Relaxed point defects in Mg3ZnTe4 (P-43m)

Each is one defect in a periodic cell, named by the atoms that it adds and removes. Nearby atoms may have rearranged, and its site needn't be the most stable one. Unless it was free, the lattice is the bulk crystal's, which may come from another functional.

Sb in place of one Te atom (Mg18SbTe23Zn6, charge +3), relaxed in HSE06:
48
Lattice="-6.3521 -6.3521 6.3521 -6.3521 6.3521 6.3521 -6.3521 0 -12.7042" pbc="T T T"
Te -11.193 -1.61 -7.799
Te -8.059 1.445 -7.824
Zn -6.174 0.221 -6.432
Mg -9.715 3.104 -6.362
Mg -9.338 -2.836 -6.19
Te -7.574 -1.286 -4.85
Te -11.246 1.519 -4.76
Sb -10.342 -3.856 -3.652
Mg -9.338 0.152 -3.345
Mg -3.201 0.058 -3.208
Mg -12.774 3.112 -3.139
Mg -13.165 -3.066 -2.908
Te -8.107 -4.57 -2.068
Te -10.947 -1.673 -1.933
Te -4.736 -1.55 -1.562
Te -7.813 1.559 -1.57
Te -14.442 1.625 -1.472
Te -11.253 4.722 -1.494
Zn -6.281 -0.005 -0.053
Mg -9.499 3.118 -0.081
Mg -9.393 -3.066 -0.031
Zn -13.103 0.354 0.315
Te -14.275 -1.666 1.442
Te -11.007 -4.664 1.45
Te -7.783 -1.531 1.523
Te -11.065 1.432 1.464
Te -4.823 1.53 1.534
Te -1.629 -1.606 1.617
Te -7.978 4.756 1.558
Mg -12.458 3.298 2.966
Mg -12.646 -3.214 3.126
Mg -6.405 3.088 3.15
Mg -6.343 -3.198 3.21
Mg -9.44 -0.056 3.175
Mg -3.315 -0.057 3.187
Mg -15.739 -0.474 3.381
Te -7.936 -4.784 4.812
Te -11.142 -1.567 4.752
Te -7.897 1.501 4.827
Te -4.865 4.777 4.758
Zn -6.823 5.921 5.992
Mg -9.53 3.121 6.325
Mg -9.57 -3.196 6.38
Zn -6.365 -0.015 6.36
Zn -12.379 -0.425 6.707
Te -7.958 -1.526 7.899
Te -11.202 1.552 7.879
Mg -9.602 0.022 9.529

Sb in place of one Te atom (Mg18SbTe23Zn6, charge +2, atomic moments summing to 0.5 μB), relaxed in HSE06:
48
Lattice="-6.3521 -6.3521 6.3521 -6.3521 6.3521 6.3521 -6.3521 0 -12.7042" pbc="T T T"
Te -7.951 1.536 -7.937
Te -11.16 -1.601 -7.848
Mg -9.285 -3.001 -6.38
Zn -6.292 0.177 -6.411
Mg -9.555 3.124 -6.358
Zn -12.693 -0.034 -6.333
Te -14.217 -1.582 -4.788
Te -7.802 -1.292 -4.844
Te -11.179 1.543 -4.826
Sb -10.428 -4.172 -4.07
Mg -6.308 -2.992 -3.319
Mg -3.216 0.031 -3.174
Mg -9.514 0.097 -3.177
Mg -12.711 3.118 -3.196
Mg -6.341 3.123 -3.195
Mg -12.772 -3.035 -2.935
Te -8.435 -4.413 -2.106
Te -14.282 1.559 -1.557
Te -4.806 -1.542 -1.532
Te -11.197 -1.312 -1.489
Te -7.871 1.568 -1.524
Te -11.251 4.734 -1.474
Mg -9.635 -2.972 0.015
Zn -6.345 0.003 -0.004
Mg -9.545 3.111 0.014
Zn -12.738 0.16 0.054
Te -11.085 -4.746 1.504
Te -14.185 -1.61 1.452
Te -7.853 -1.553 1.544
Te -4.821 1.533 1.538
Te -1.609 -1.598 1.587
Te -11.157 1.56 1.626
Te -7.951 4.766 1.587
Mg -6.339 -3.188 3.189
Mg -9.473 0.001 3.18
Mg -3.258 -0.016 3.185
Mg -6.365 3.104 3.183
Mg -15.752 -0.489 3.313
Te -7.906 -4.805 4.805
Te -11.108 -1.604 4.768
Te -7.876 1.506 4.84
Zn -6.757 5.907 5.974
Mg -9.54 3.129 6.309
Mg -9.512 -3.211 6.407
Zn -12.337 -0.448 6.717
Te -11.17 1.537 7.891
Mg -9.502 0.007 9.5
Te -11.133 -1.575 11.116

Sb in place of one Te atom (Mg18SbTe23Zn6, charge +1), loosely relaxed in HSE06:
48
Lattice="-6.3521 -6.3521 6.3521 -6.3521 6.3521 6.3521 -6.3521 0 -12.7042" pbc="T T T"
Te -8.163 1.614 -7.843
Te -11.191 -1.707 -7.665
Zn -6.428 0.202 -6.492
Zn -12.752 -0.031 -6.267
Mg -9.694 3.259 -6.266
Mg -9.457 -3.307 -6.173
Te -7.794 -1.52 -4.906
Te -4.75 1.52 -4.903
Te -14.287 -1.561 -4.721
Te -11.241 1.566 -4.732
Sb -11.459 -5.229 -4.356
Mg -9.485 -0.004 -3.286
Mg -6.228 -3.072 -3.231
Mg -3.144 0.04 -3.176
Mg -12.835 3.256 -3.235
Mg -15.905 -0.009 -3.093
Mg -12.829 -3.182 -3.016
Te -11.337 5.502 -2.235
Te -7.815 1.505 -1.658
Te -11.06 -1.562 -1.624
Te -4.757 -1.499 -1.551
Te -14.221 1.553 -1.491
Zn -12.566 -0.017 -0.113
Mg -9.461 -3.167 -0.034
Zn -6.329 -0.016 0.011
Mg -9.265 3.031 0.045
Zn -0.149 -0.132 0.127
Te -14.069 -1.625 1.402
Te -11.108 1.589 1.456
Te -7.886 4.851 1.504
Te -7.853 -1.566 1.555
Te -1.809 -1.624 1.558
Te -4.848 1.522 1.593
Mg -15.296 0.21 2.94
Mg -12.574 -3.198 3.129
Mg -9.494 0.004 3.139
Mg -6.389 3.173 3.189
Mg -6.366 -3.211 3.252
Mg -3.335 -0.092 3.287
Te -11.095 -1.561 4.794
Te -7.888 1.5 4.821
Te -14.032 1.653 4.831
Te -4.917 4.837 4.839
Te -7.902 -4.832 4.887
Mg -9.624 3.063 6.304
Mg -9.534 -3.206 6.418
Zn -12.598 -0.027 6.35
Te -11.175 1.512 7.965

Sb in place of one Te atom (Mg18SbTe23Zn6, atomic moments summing to 0.5 μB), relaxed in HSE06:
48
Lattice="-6.3521 -6.3521 6.3521 -6.3521 6.3521 6.3521 -6.3521 0 -12.7042" pbc="T T T"
Mg -9.56 -0.077 -9.492
Te -7.966 1.527 -7.877
Te -11.147 -1.654 -7.795
Zn -6.345 0.024 -6.395
Mg -9.58 3.19 -6.364
Mg -9.396 -3.273 -6.282
Zn -12.71 -0.034 -6.337
Sb -11.324 -4.784 -4.821
Te -7.842 -1.532 -4.811
Te -11.165 1.529 -4.812
Te -4.808 1.548 -4.837
Mg -9.516 -0.009 -3.196
Mg -3.186 -0.008 -3.211
Mg -12.7 3.194 -3.217
Mg -12.777 -3.162 -3.12
Te -11.144 4.906 -1.661
Te -11.14 -1.547 -1.555
Te -14.203 1.521 -1.583
Te -7.893 1.544 -1.562
Te -4.789 -1.539 -1.545
Mg -9.543 3.22 -0.083
Mg -9.513 -3.166 -0.003
Zn -12.663 0 -0.026
Zn -6.348 -0.002 -0.007
Zn -0.027 0.009 -0.003
Te -14.228 -1.546 1.491
Te -7.882 -1.543 1.548
Te -11.137 1.573 1.502
Te -7.908 4.795 1.512
Te -4.802 1.505 1.559
Mg -15.751 0.09 3.103
Mg -6.371 3.148 3.148
Mg -12.704 -3.178 3.157
Mg -6.362 -3.189 3.195
Mg -9.534 0.003 3.152
Mg -12.657 3.192 3.168
Te -7.939 -4.817 4.779
Te -11.159 -1.55 4.792
Te -7.888 1.51 4.802
Te -14.2 1.579 4.813
Te -4.856 4.795 4.781
Mg -9.531 3.142 6.334
Mg -9.539 -3.194 6.355
Zn -12.691 -0.015 6.351
Te -7.936 -1.538 7.906
Te -11.173 1.546 7.896
Te -7.934 4.786 7.881
Mg -9.564 -0.002 9.539
